Relaxed structures: I-43m Pd16S7(110) on R-3m PdCoO2(0001)

2 cells of Pd16S7(110) on 16 of PdCoO2(0001), with [1-1-1] along [41-50]; the film is strained by +1.2% and −4.2% in the plane and +2.1% along its normal. The learned potential PET-MAD placed the film on the substrate, for up to three pairs of terminations. DFT then relaxed up to 6 Å on each side of the interface, with the rest of the substrate held and the rest of the film rigid, and the same atoms of each slab alone.

The interface (32 Co, 64 O, 96 Pd and 28 S atoms), relaxed in r2SCAN+rVV10:
220
Lattice="-1.4085 7.3188 0 -14.0851 -4.8792 0 0 0 38.4" pbc="T T F"
O -12.676 -4.059 7.659
O -14.084 -1.619 7.659
O -11.267 -1.619 7.659
O -8.45 -1.619 7.659
O -5.633 -1.619 7.659
O -12.676 0.821 7.659
O -9.859 0.821 7.659
O -7.042 0.821 7.659
O -4.225 0.821 7.659
O -1.407 0.821 7.659
O -11.267 3.26 7.659
O -8.45 3.26 7.659
O -5.633 3.26 7.659
O -2.816 3.26 7.659
O -4.225 5.7 7.659
O -1.407 5.7 7.659
Co -14.085 -3.245 8.526
Co -11.268 -3.245 8.526
Co -12.677 -0.806 8.526
Co -9.86 -0.806 8.526
Co -7.043 -0.806 8.526
Co -4.226 -0.806 8.526
Co -14.085 1.634 8.526
Co -11.268 1.634 8.526
Co -8.451 1.634 8.526
Co -5.634 1.634 8.526
Co -2.817 1.634 8.526
Co -9.86 4.073 8.526
Co -7.042 4.073 8.526
Co -4.226 4.073 8.526
Co -1.408 4.073 8.526
Co -2.817 6.513 8.526
O -14.084 -4.872 9.512
O -12.675 -2.432 9.512
O -9.858 -2.432 9.512
O -7.041 -2.432 9.512
O -14.084 0.007 9.512
O -11.267 0.007 9.512
O -8.45 0.007 9.512
O -5.633 0.007 9.512
O -2.815 0.007 9.512
O -12.675 2.447 9.512
O -9.858 2.447 9.512
O -7.041 2.447 9.512
O -4.224 2.447 9.512
O -1.407 2.447 9.512
O -5.633 4.886 9.512
O -2.816 4.886 9.512
Pd -14.082 -4.877 11.476
Pd -12.674 -2.437 11.476
Pd -9.857 -2.437 11.476
Pd -7.04 -2.437 11.476
Pd -14.082 0.003 11.476
Pd -11.265 0.003 11.476
Pd -8.448 0.003 11.476
Pd -5.631 0.003 11.476
Pd -2.814 0.003 11.476
Pd -12.674 2.442 11.476
Pd -9.857 2.442 11.476
Pd -7.04 2.442 11.476
Pd -4.223 2.442 11.476
Pd -1.406 2.442 11.476
Pd -5.631 4.882 11.476
Pd -2.814 4.882 11.476
O -12.667 -2.45 13.471
O -9.856 -2.446 13.474
O -7.04 -2.435 13.47
O -14.078 -0.005 13.472
O -11.268 -0.013 13.473
O -8.454 -0.008 13.464
O -5.633 -0.003 13.464
O -2.809 0.005 13.473
O -12.665 2.426 13.473
O -9.86 2.439 13.466
O -7.045 2.442 13.46
O -4.217 2.445 13.466
O -1.403 2.43 13.477
O -5.635 4.89 13.466
O -2.808 4.876 13.473
O -1.405 7.31 13.474
Co -12.666 -4.081 14.43
Co -14.076 -1.632 14.431
Co -11.261 -1.637 14.44
Co -8.45 -1.628 14.433
Co -5.637 -1.625 14.434
Co -12.671 0.803 14.438
Co -9.857 0.806 14.425
Co -7.043 0.81 14.414
Co -4.224 0.819 14.424
Co -1.405 0.805 14.445
Co -11.261 3.247 14.438
Co -2.808 3.248 14.436
Co -8.452 3.257 14.421
Co -5.638 3.259 14.416
Co -4.22 5.697 14.428
Co -1.398 5.686 14.44
O -8.45 1.629 15.341
O -4.223 4.07 15.349
O -14.059 -3.262 15.366
O -11.262 -3.274 15.386
O -12.675 -0.826 15.4
O -9.848 -0.822 15.394
O -7.044 -0.813 15.401
O -4.235 -0.799 15.374
O -14.069 1.608 15.409
O -11.267 1.621 15.388
O -5.645 1.639 15.352
O -2.826 1.605 15.412
O -9.85 4.073 15.399
O -7.048 4.065 15.399
O -1.39 4.066 15.404
O -2.806 6.491 15.403
Pd -14.032 -3.435 17.394
Pd -11.182 -3.381 17.436
Pd -12.617 -1.02 17.443
Pd -4.19 -0.728 17.405
Pd -11.311 1.571 17.433
Pd -5.648 1.648 17.396
Pd -8.463 1.655 17.361
Pd -4.155 4.037 17.366
Pd -9.864 -0.769 17.486
Pd -7.064 -0.702 17.468
Pd -14.209 1.395 17.467
Pd -2.788 1.616 17.531
Pd -1.362 3.818 17.466
Pd -9.659 4.084 17.457
Pd -6.845 4.165 17.471
Pd -2.872 6.449 17.491
S -1.774 2.713 19.415
S -5.947 4.553 19.52
S -12.151 -1.365 19.582
S -7.036 -0.122 19.635
S -14.757 1.31 19.636
S -9.528 3.737 19.643
Pd -10.116 -2.461 19.714
Pd -3.034 -0.88 19.732
Pd -0.661 0.705 19.736
Pd -12.711 2.437 19.729
Pd -10.649 0.407 19.772
Pd -5.064 1.137 19.788
Pd -8.364 1.776 19.838
Pd -3.876 3.539 19.827
Pd -12.726 -3 21.117
Pd -5.483 -1.24 21.149
Pd -13.269 0.082 21.124
Pd -2.319 5.434 21.148
Pd -8.646 -0.728 21.248
Pd -6.374 3.041 21.209
S -3.713 0.391 21.726
S -11.461 1.625 21.719
Pd -1.135 3.058 21.684
Pd -8.808 4.263 21.787
Pd -11.521 3.814 22.343
Pd -1.483 0.488 22.375
Pd -9.233 1.687 22.424
Pd -3.76 2.587 22.396
S -13.33 -4.356 22.849
S -10.175 -1.329 22.848
S -3.789 4.788 22.805
S -7.005 1.679 22.899
Pd -12.42 -1.362 23.329
Pd -6.916 -0.499 23.446
Pd -14.697 0.767 23.394
Pd -6.022 4.742 23.359
S -14.663 -1.455 23.944
Pd -11.96 1.239 23.941
Pd -4.191 0.026 23.956
S -8.258 4.613 24.019
Pd -11.903 -3.753 24.514
Pd -9.474 -0.003 24.516
Pd -5.565 2.346 24.514
Pd -3.136 6.096 24.516
Pd -2.292 1.879 24.617
Pd -10.039 3.099 24.617
Pd -11.414 -1.199 26.024
Pd -5.076 4.9 26.024
Pd -13.776 -2.62 26.141
Pd -8.272 -1.829 26.107
S -4.642 -0.371 26.135
Pd -6.765 0.462 26.109
S -12.389 0.849 26.135
Pd -14.512 1.681 26.109
Pd -7.438 3.479 26.141
Pd -1.934 4.27 26.107
S -10.373 -3.229 26.198
S -1.096 0.19 26.209
S -8.843 1.41 26.209
S -4.035 2.87 26.198
Pd -2.073 1.826 27.641
Pd -9.82 3.046 27.641
Pd -9.559 -0.125 27.815
Pd -3.221 5.973 27.815
Pd -11.948 -3.798 27.907
S -14.615 -1.21 27.926
Pd -5.61 2.301 27.907
S -8.277 4.889 27.926
Pd -4.08 0.148 28.309
Pd -11.827 1.368 28.309
Pd -12.384 -1.226 28.493
Pd -6.046 4.873 28.493
Pd -6.896 -0.256 28.701
Pd -14.643 0.964 28.701
S -10.255 -1.498 29.615
S -3.916 4.601 29.615
S -13.359 -4.275 29.78
S -7.02 1.824 29.78
Pd -3.419 2.418 29.918
Pd -11.166 3.638 29.918
Pd -0.614 2.713 29.998
Pd -8.361 3.933 29.998
Pd -1.511 0.144 30.087
Pd -9.258 1.364 30.087
S -3.74 0.243 30.619
S -11.486 1.462 30.619
Pd -12.059 -2.607 30.748
Pd -8.34 -1.178 30.706
Pd -5.721 3.492 30.748
Pd -2.002 4.921 30.706
Pd -5.469 -1.234 30.777
Pd -13.216 -0.014 30.777

The strained slab of I-43m Pd16S7(110) alone (64 Pd and 28 S atoms), relaxed in r2SCAN+rVV10:
92
Lattice="-1.4085 7.3188 0 -14.0851 -4.8792 0 0 0 25.6" pbc="T T F"
S -12.086 -1.507 7.154
S -1.754 2.439 7.196
S -9.501 3.658 7.197
S -5.747 4.592 7.154
S -7.016 -0.131 7.252
S -14.762 1.088 7.252
Pd -10.079 -2.608 7.366
Pd -0.607 0.509 7.405
Pd -8.354 1.728 7.405
Pd -3.74 3.491 7.366
Pd -3.006 -0.884 7.559
Pd -10.753 0.336 7.559
Pd -5.096 1.13 7.559
Pd -12.842 2.35 7.559
Pd -12.694 -2.987 8.816
Pd -5.534 -1.308 8.775
Pd -8.592 -0.742 8.84
Pd -13.28 -0.088 8.775
Pd -6.356 3.112 8.816
Pd -2.253 5.357 8.84
S -3.783 0.343 9.341
S -11.53 1.563 9.341
Pd -1.131 2.969 9.366
Pd -8.878 4.188 9.366
Pd -1.528 0.431 9.999
Pd -9.275 1.651 9.999
Pd -3.778 2.547 9.969
Pd -11.525 3.767 9.969
S -13.37 -4.364 10.505
S -10.13 -1.367 10.474
S -7.032 1.735 10.505
S -3.791 4.732 10.474
Pd -12.372 -1.398 11.024
Pd -6.034 4.701 11.024
Pd -6.941 -0.456 11.063
Pd -14.688 0.764 11.063
S -14.638 -1.464 11.604
Pd -4.222 -0.013 11.569
Pd -11.968 1.207 11.569
S -8.299 4.635 11.604
Pd -11.903 -3.785 12.148
Pd -5.565 2.314 12.148
Pd -9.474 -0.036 12.151
Pd -3.136 6.063 12.151
Pd -2.292 1.847 12.251
Pd -10.039 3.067 12.251
Pd -8.272 -1.861 13.742
Pd -11.414 -1.231 13.658
Pd -6.765 0.429 13.744
Pd -14.512 1.649 13.744
Pd -1.934 4.238 13.742
Pd -5.076 4.868 13.658
S -10.373 -3.261 13.833
Pd -13.776 -2.652 13.776
S -4.642 -0.403 13.77
S -1.096 0.158 13.843
S -12.389 0.816 13.77
S -8.842 1.378 13.843
S -4.035 2.838 13.833
Pd -7.438 3.447 13.776
Pd -2.073 1.793 15.276
Pd -9.82 3.013 15.276
Pd -9.559 -0.158 15.45
Pd -3.221 5.941 15.45
Pd -11.948 -3.83 15.541
Pd -5.609 2.269 15.541
S -14.615 -1.242 15.56
S -8.277 4.857 15.56
Pd -4.08 0.116 15.943
Pd -11.826 1.336 15.943
Pd -12.384 -1.258 16.128
Pd -6.046 4.841 16.128
Pd -6.896 -0.288 16.335
Pd -14.643 0.932 16.335
S -10.254 -1.531 17.249
S -3.916 4.568 17.249
S -13.358 -4.307 17.415
S -7.02 1.792 17.415
Pd -3.419 2.385 17.552
Pd -0.614 2.681 17.633
Pd -11.166 3.605 17.552
Pd -8.36 3.901 17.633
Pd -1.511 0.112 17.721
Pd -9.258 1.332 17.721
Pd -8.34 -1.211 18.341
S -3.739 0.21 18.254
S -11.486 1.43 18.254
Pd -2.002 4.888 18.341
Pd -12.059 -2.639 18.382
Pd -5.469 -1.266 18.412
Pd -13.216 -0.046 18.412
Pd -5.721 3.46 18.382

The interface (32 Co, 64 O, 96 Pd and 28 S atoms), relaxed in r2SCAN+rVV10:
220
Lattice="-1.4085 7.3188 0 -14.0851 -4.8792 0 0 0 38.4" pbc="T T F"
O -12.676 -4.059 7.684
O -14.084 -1.619 7.684
O -11.267 -1.619 7.684
O -8.45 -1.619 7.684
O -5.633 -1.619 7.684
O -12.676 0.821 7.684
O -9.859 0.821 7.684
O -7.042 0.821 7.684
O -4.225 0.821 7.684
O -1.407 0.821 7.684
O -11.267 3.26 7.684
O -8.45 3.26 7.684
O -5.633 3.26 7.684
O -2.816 3.26 7.684
O -4.225 5.7 7.684
O -1.407 5.7 7.684
Co -14.085 -3.245 8.55
Co -11.268 -3.245 8.55
Co -12.677 -0.806 8.55
Co -9.86 -0.806 8.55
Co -7.043 -0.806 8.55
Co -4.226 -0.806 8.55
Co -14.085 1.634 8.55
Co -11.268 1.634 8.55
Co -8.451 1.634 8.55
Co -5.634 1.634 8.55
Co -2.817 1.634 8.55
Co -9.86 4.073 8.55
Co -7.042 4.073 8.55
Co -4.226 4.073 8.55
Co -1.408 4.073 8.55
Co -2.817 6.513 8.55
O -14.084 -4.872 9.537
O -12.675 -2.432 9.537
O -9.858 -2.432 9.537
O -7.041 -2.432 9.537
O -14.084 0.007 9.537
O -11.267 0.007 9.537
O -8.45 0.007 9.537
O -5.633 0.007 9.537
O -2.815 0.007 9.537
O -12.675 2.447 9.537
O -9.858 2.447 9.537
O -7.041 2.447 9.537
O -4.224 2.447 9.537
O -1.407 2.447 9.537
O -5.633 4.886 9.537
O -2.816 4.886 9.537
Pd -14.082 -4.877 11.5
Pd -12.674 -2.437 11.5
Pd -9.857 -2.437 11.5
Pd -7.04 -2.437 11.5
Pd -14.082 0.003 11.5
Pd -11.265 0.003 11.5
Pd -8.448 0.003 11.5
Pd -5.631 0.003 11.5
Pd -2.814 0.003 11.5
Pd -12.674 2.442 11.5
Pd -9.857 2.442 11.5
Pd -7.04 2.442 11.5
Pd -4.223 2.442 11.5
Pd -1.406 2.442 11.5
Pd -5.631 4.882 11.5
Pd -2.814 4.882 11.5
O -12.677 -2.433 13.495
O -9.858 -2.438 13.501
O -7.045 -2.438 13.497
O -14.094 0.001 13.501
O -11.267 -0.004 13.496
O -8.452 -0.016 13.489
O -5.625 -0.006 13.488
O -2.807 0.003 13.501
O -12.673 2.441 13.492
O -9.858 2.438 13.491
O -7.041 2.446 13.483
O -4.218 2.443 13.49
O -1.402 2.433 13.503
O -5.629 4.887 13.492
O -2.807 4.88 13.503
O -1.411 7.313 13.504
Co -7.041 0.806 14.43
Co -4.221 0.817 14.449
Co -5.638 3.261 14.444
Co -12.675 -4.065 14.454
Co -14.087 -1.626 14.468
Co -11.263 -1.623 14.463
Co -8.452 -1.63 14.469
Co -5.635 -1.631 14.454
Co -12.678 0.815 14.451
Co -9.857 0.8 14.45
Co -1.403 0.808 14.475
Co -2.807 3.249 14.46
Co -11.26 3.252 14.457
Co -8.448 3.257 14.451
Co -4.215 5.697 14.46
Co -1.409 5.691 14.477
O -14.063 -3.252 15.426
O -11.272 -3.249 15.393
O -12.683 -0.803 15.402
O -7.045 -0.816 15.41
O -4.222 -0.815 15.395
O -14.083 1.636 15.423
O -11.254 1.61 15.393
O -8.431 1.619 15.363
O -5.653 1.647 15.376
O -2.817 1.624 15.416
O -9.855 4.065 15.427
O -7.042 4.067 15.423
O -4.222 4.058 15.396
O -1.413 4.056 15.449
O -2.82 6.498 15.448
O -9.856 -0.816 15.451
Pd -11.258 -3.306 17.427
Pd -4.197 -0.877 17.425
Pd -12.721 -0.832 17.432
Pd -11.262 1.609 17.445
Pd -8.463 1.642 17.361
Pd -5.679 1.718 17.393
Pd -4.221 4.066 17.42
Pd -14.151 -3.306 17.481
Pd -6.974 -0.695 17.468
Pd -14.149 1.53 17.476
Pd -2.966 1.578 17.476
Pd -9.89 4.051 17.53
Pd -9.824 -0.823 17.613
Pd -1.434 3.944 17.56
Pd -7.153 4.125 17.567
Pd -2.819 6.437 17.568
Pd -11.692 -1.825 19.531
Pd -4.633 0.74 19.5
Pd -9.575 2.087 19.529
Pd -12.528 2.5 19.543
Pd -5.48 4.86 19.529
S -6.692 -0.354 19.644
S -14.301 1.009 19.64
Pd -1.493 1.01 19.598
Pd -3.103 3.179 19.771
Pd -9.272 -2.881 20.042
Pd -14.296 -1.191 20.145
Pd -2.404 5.773 20.24
Pd -8.888 -0.307 20.32
Pd -8.008 4.797 20.272
S -7.806 2.633 20.797
S -14.034 -3.263 21.042
S -11.057 -0.299 20.986
S -4.462 5.814 21.216
Pd -5.577 2.694 21.266
Pd -11.878 -3.399 21.723
Pd -3.228 0.663 21.728
Pd -11.114 1.827 21.728
Pd -6.022 0.103 21.998
Pd -13.848 1.295 21.975
S -3.416 2.879 22.089
S -9.645 -3.286 22.298
Pd -8.468 1.31 22.521
Pd -1.657 4.335 22.549
Pd -7.917 -1.721 22.615
Pd -12.525 -0.958 22.611
Pd -0.697 0.15 22.602
Pd -6.129 5.069 22.596
Pd -10.525 -2.163 24.201
S -14.088 -1.577 24.204
Pd -3.475 -0.356 24.232
S -9.158 -0.132 24.168
S -5.552 0.537 24.167
Pd -11.229 0.871 24.243
S -13.331 1.729 24.168
Pd -2.048 1.991 24.177
Pd -6.588 2.541 24.159
Pd -9.755 3.177 24.155
Pd -4.187 3.873 24.155
S -7.721 4.531 24.175
S -2.814 5.944 24.174
Pd -12.922 -3.56 24.263
Pd -7.992 -1.757 25.688
Pd -1.654 4.342 25.688
Pd -12.468 -1.006 25.788
Pd -0.809 0.125 25.791
Pd -8.556 1.345 25.791
Pd -6.129 5.093 25.788
S -9.742 -3.362 26.227
S -3.404 2.737 26.227
Pd -6.092 0.072 26.348
Pd -13.839 1.292 26.348
Pd -11.985 -3.423 26.878
Pd -3.359 0.543 26.873
Pd -11.106 1.763 26.873
Pd -5.646 2.676 26.878
S -11.003 -0.425 27.423
S -4.664 5.673 27.423
S -14.204 -3.435 27.462
S -7.866 2.664 27.462
Pd -14.265 -1.242 27.925
Pd -8.765 -0.365 27.902
Pd -7.927 4.857 27.925
Pd -2.427 5.734 27.902
Pd -9.203 -2.936 28.508
Pd -2.865 3.163 28.508
S -6.537 -0.278 28.6
S -14.284 0.942 28.6
Pd -11.673 -1.804 29.097
Pd -1.638 0.828 29.084
Pd -4.795 1.366 29.117
Pd -9.384 2.048 29.084
Pd -12.541 2.586 29.117
Pd -5.335 4.295 29.097
Pd -5.2 -1.062 30.364
Pd -12.947 0.158 30.364
Pd -7.321 0.926 30.42
Pd -15.068 2.146 30.42
Pd -14.333 -2.129 30.535
Pd -9.687 -0.439 30.491
Pd -7.994 3.97 30.535
Pd -3.349 5.66 30.491
S -3.261 0.234 30.63
S -11.008 1.454 30.63
S -12.335 -3.274 30.738
S -8.656 -2.44 30.681
S -5.997 2.825 30.738
S -2.318 3.659 30.681

The strained slab of I-43m Pd16S7(110) alone (64 Pd and 28 S atoms), relaxed in r2SCAN+rVV10:
92
Lattice="-1.4085 7.3188 0 -14.0851 -4.8792 0 0 0 25.6" pbc="T T F"
Pd -12.275 -2.153 7.219
Pd -4.784 1.359 7.183
Pd -12.531 2.579 7.183
Pd -5.937 3.947 7.219
S -6.543 -0.059 7.318
S -14.29 1.162 7.319
Pd -1.931 1.273 7.279
Pd -9.679 2.492 7.278
Pd -8.751 -0.043 7.884
Pd -2.413 6.056 7.884
Pd -9.622 -2.593 8.007
Pd -6.774 -2.245 8.032
Pd -14.52 -1.024 8.033
Pd -3.284 3.506 8.007
S -10.993 -0.487 8.184
S -4.655 5.612 8.184
S -14.113 -3.217 8.369
S -7.775 2.881 8.366
Pd -3.382 0.355 9.287
Pd -11.129 1.574 9.286
Pd -11.97 -3.496 9.517
Pd -5.632 2.603 9.517
Pd -6.179 0.009 9.641
Pd -13.926 1.229 9.641
Pd -12.402 -0.93 10.064
Pd -0.708 0.237 10.135
Pd -8.454 1.457 10.134
S -3.409 2.537 10.06
S -11.155 3.757 10.06
Pd -6.064 5.169 10.064
Pd -8.164 -1.747 10.311
Pd -1.825 4.352 10.311
Pd -10.552 -2.141 11.818
S -13.956 -1.515 11.751
S -9.162 -0.066 11.758
S -5.621 0.488 11.83
S -13.368 1.708 11.83
Pd -4.213 3.958 11.818
S -7.618 4.584 11.751
S -2.824 6.032 11.758
Pd -3.496 -0.352 11.891
Pd -11.242 0.868 11.891
Pd -2.019 1.969 11.866
Pd -9.765 3.189 11.866
Pd -12.953 -3.571 11.955
Pd -6.615 2.528 11.955
Pd -7.984 -1.76 13.352
Pd -1.646 4.339 13.352
Pd -12.46 -1.008 13.452
Pd -0.801 0.123 13.456
Pd -8.547 1.343 13.456
Pd -6.121 5.091 13.452
S -9.734 -3.365 13.891
S -3.396 2.735 13.891
Pd -6.084 0.07 14.012
Pd -13.831 1.29 14.012
Pd -11.976 -3.425 14.542
Pd -3.351 0.541 14.538
Pd -11.098 1.761 14.538
Pd -5.638 2.674 14.542
S -14.196 -3.437 15.126
S -10.995 -0.428 15.087
S -7.857 2.662 15.126
S -4.656 5.671 15.087
Pd -14.257 -1.244 15.589
Pd -8.757 -0.367 15.566
Pd -7.919 4.855 15.589
Pd -2.419 5.732 15.566
Pd -9.195 -2.938 16.172
Pd -2.857 3.161 16.172
S -6.529 -0.28 16.264
S -14.275 0.94 16.264
Pd -1.629 0.826 16.748
Pd -9.376 2.046 16.748
Pd -11.665 -1.806 16.761
Pd -4.786 1.364 16.782
Pd -12.533 2.584 16.782
Pd -5.327 4.293 16.761
Pd -5.192 -1.064 18.028
Pd -12.939 0.156 18.028
Pd -7.313 0.924 18.084
Pd -15.06 2.144 18.084
Pd -14.324 -2.131 18.199
Pd -9.679 -0.441 18.155
Pd -7.986 3.968 18.199
Pd -3.341 5.658 18.155
S -8.648 -2.442 18.345
S -3.253 0.232 18.294
S -11 1.452 18.294
S -2.31 3.657 18.345
S -12.327 -3.277 18.402
S -5.989 2.822 18.402

The interface (32 Co, 64 O, 96 Pd and 28 S atoms), relaxed in r2SCAN+rVV10:
220
Lattice="-1.4085 7.3188 0 -14.0851 -4.8792 0 0 0 38.4" pbc="T T F"
Pd -14.075 -4.865 7.692
Pd -12.667 -2.426 7.692
Pd -9.85 -2.426 7.692
Pd -7.033 -2.426 7.692
Pd -14.075 0.014 7.692
Pd -11.258 0.014 7.692
Pd -8.441 0.014 7.692
Pd -5.624 0.014 7.692
Pd -2.807 0.014 7.692
Pd -12.667 2.454 7.692
Pd -9.85 2.454 7.692
Pd -7.033 2.454 7.692
Pd -4.216 2.454 7.692
Pd -1.399 2.454 7.692
Pd -5.624 4.893 7.692
Pd -2.807 4.893 7.692
O -12.679 -2.437 9.757
O -9.862 -2.437 9.757
O -7.045 -2.437 9.757
O -14.087 0.003 9.757
O -11.27 0.003 9.757
O -8.453 0.003 9.757
O -5.636 0.003 9.757
O -2.819 0.003 9.757
O -0.002 0.003 9.757
O -12.679 2.442 9.757
O -9.862 2.442 9.757
O -7.045 2.442 9.757
O -4.228 2.442 9.757
O -1.411 2.442 9.757
O -5.636 4.882 9.757
O -2.819 4.882 9.757
Co -12.68 -4.064 10.695
Co -14.088 -1.624 10.695
Co -11.271 -1.624 10.695
Co -8.454 -1.624 10.695
Co -5.637 -1.624 10.695
Co -12.68 0.815 10.695
Co -9.863 0.815 10.695
Co -7.046 0.815 10.695
Co -4.229 0.815 10.695
Co -1.411 0.815 10.695
Co -11.271 3.255 10.695
Co -8.454 3.255 10.695
Co -5.637 3.255 10.695
Co -2.82 3.255 10.695
Co -4.229 5.695 10.695
Co -1.411 5.695 10.695
O -14.088 -3.251 11.65
O -11.271 -3.251 11.65
O -12.679 -0.811 11.65
O -9.862 -0.811 11.65
O -7.045 -0.811 11.65
O -4.228 -0.811 11.65
O -14.088 1.629 11.65
O -11.271 1.628 11.65
O -8.454 1.628 11.65
O -5.636 1.629 11.65
O -2.82 1.629 11.65
O -9.862 4.068 11.65
O -7.045 4.068 11.65
O -4.228 4.068 11.65
O -1.411 4.068 11.65
O -2.82 6.508 11.65
Pd -9.859 -0.814 13.645
Pd -7.039 -0.806 13.644
Pd -11.28 1.632 13.641
Pd -8.457 1.627 13.646
Pd -5.642 1.615 13.648
Pd -2.816 1.619 13.649
Pd -9.871 4.071 13.639
Pd -7.043 4.057 13.642
Pd -4.234 4.057 13.65
Pd -14.089 -3.246 13.66
Pd -11.28 -3.242 13.65
Pd -12.686 -0.807 13.65
Pd -4.228 -0.82 13.652
Pd -14.095 1.633 13.655
Pd -1.419 4.066 13.658
Pd -2.817 6.5 13.657
O -11.282 -3.23 15.633
O -12.689 -0.801 15.629
O -9.853 -0.812 15.62
O -7.036 -0.804 15.619
O -4.231 -0.827 15.636
O -14.101 1.645 15.643
O -11.287 1.645 15.611
O -8.457 1.623 15.623
O -5.654 1.606 15.629
O -2.816 1.613 15.632
O -7.044 4.041 15.613
O -4.239 4.048 15.633
O -9.88 4.07 15.611
O -1.42 4.061 15.648
O -2.81 6.49 15.648
O -14.092 -3.243 15.652
Co -8.463 4.868 16.536
Co -12.687 -2.427 16.596
Co -9.847 -2.422 16.596
Co -14.098 0.026 16.604
Co -11.266 0.03 16.572
Co -8.447 -0.001 16.596
Co -5.656 -0.004 16.61
Co -2.809 -0.007 16.606
Co -0.016 0 16.634
Co -9.855 2.443 16.574
Co -7.064 2.42 16.6
Co -4.245 2.42 16.566
Co -1.426 2.425 16.625
Co -12.686 2.456 16.579
Co -5.654 4.855 16.582
Co -2.816 4.862 16.608
O -14.099 -1.6 17.543
O -11.246 -1.581 17.515
O -8.426 -1.634 17.53
O -5.655 -1.648 17.531
O -9.871 0.834 17.502
O -4.208 0.808 17.527
O -11.262 3.243 17.538
O -8.46 3.256 17.535
O -4.249 5.654 17.519
O -1.421 5.693 17.548
O -12.679 -4.03 17.596
O -12.653 0.84 17.552
O -7.048 0.798 17.569
O -1.424 0.814 17.578
O -5.682 3.225 17.575
O -2.859 3.181 17.599
Pd -6.607 -2.203 19.268
Pd -3.712 1.8 19.293
Pd -11.596 2.278 19.324
Pd -4.191 4.928 19.435
Pd -10.923 -1.369 19.507
Pd -13.788 -1.23 19.554
Pd -12.522 -3.611 19.672
Pd -6.145 3.127 19.708
S -9.101 0.006 19.905
S -2.535 6.222 20.043
Pd -6.842 0.322 20.203
Pd -1.27 1.092 20.315
Pd -9.07 2.213 20.382
Pd -14.435 1.239 20.492
S -4.651 0.462 20.791
S -1.482 3.237 20.885
S -9.12 4.366 20.976
S -12.28 1.289 21.131
Pd -6.016 5.573 21.348
Pd -9.926 -3.059 21.389
Pd -3.716 3.305 21.486
Pd -12.318 -0.88 21.715
S -12.189 -3.135 21.876
S -6.022 3.338 21.983
Pd -9.581 -0.405 22.067
Pd -3.212 5.864 22.153
Pd -7.106 -1.455 22.532
Pd -3.184 0.857 22.514
Pd -13.968 -4.501 22.579
Pd -14.906 -0.346 22.613
Pd -7.615 1.53 22.6
Pd -10.792 1.955 22.676
Pd -5.161 1.996 24.145
Pd -12.882 3.209 24.109
Pd -7.264 3.949 24.101
Pd -9.045 -2.765 24.195
Pd -13.64 -2.206 24.215
Pd -4.455 -1.038 24.152
S -10.152 -0.804 24.229
S -6.484 0.011 24.165
S -14.238 1.201 24.182
S -1.589 1.345 24.152
S -9.256 2.602 24.234
Pd -2.751 3.327 24.204
S -3.837 5.305 24.243
Pd -12.206 0.135 24.257
Pd -13.997 -4.535 25.68
Pd -7.659 1.565 25.68
Pd -7.096 -1.538 25.784
Pd -14.842 -0.318 25.784
Pd -3.184 0.813 25.78
Pd -10.93 2.033 25.78
S -12.247 -2.93 26.219
S -5.909 3.17 26.219
Pd -9.559 -0.265 26.34
Pd -3.221 5.834 26.34
Pd -10.005 -2.869 26.871
Pd -12.292 -0.736 26.866
Pd -3.667 3.23 26.871
Pd -5.954 5.363 26.866
S -4.649 0.233 27.416
S -12.395 1.452 27.416
S -1.447 3.242 27.454
S -9.194 4.462 27.454
Pd -6.886 0.172 27.895
Pd -1.386 1.049 27.917
Pd -14.633 1.392 27.895
Pd -9.133 2.269 27.917
Pd -12.786 -3.356 28.5
Pd -6.448 2.743 28.5
S -9.114 0.085 28.592
S -2.776 6.184 28.592
Pd -10.857 -1.559 29.11
Pd -14.014 -1.021 29.076
Pd -3.978 1.611 29.09
Pd -11.725 2.831 29.09
Pd -4.519 4.54 29.11
Pd -7.675 5.078 29.076
Pd -8.33 -1.119 30.412
Pd -2.704 -0.351 30.356
Pd -10.451 0.869 30.356
Pd -1.992 4.98 30.412
Pd -5.964 0.246 30.484
Pd -13.711 1.466 30.484
Pd -1.319 1.936 30.527
Pd -9.065 3.156 30.527
S -12.39 -0.427 30.622
S -6.051 5.672 30.622
S -13.333 -3.852 30.673
S -9.654 -3.018 30.73
S -6.995 2.247 30.673
S -3.316 3.082 30.73
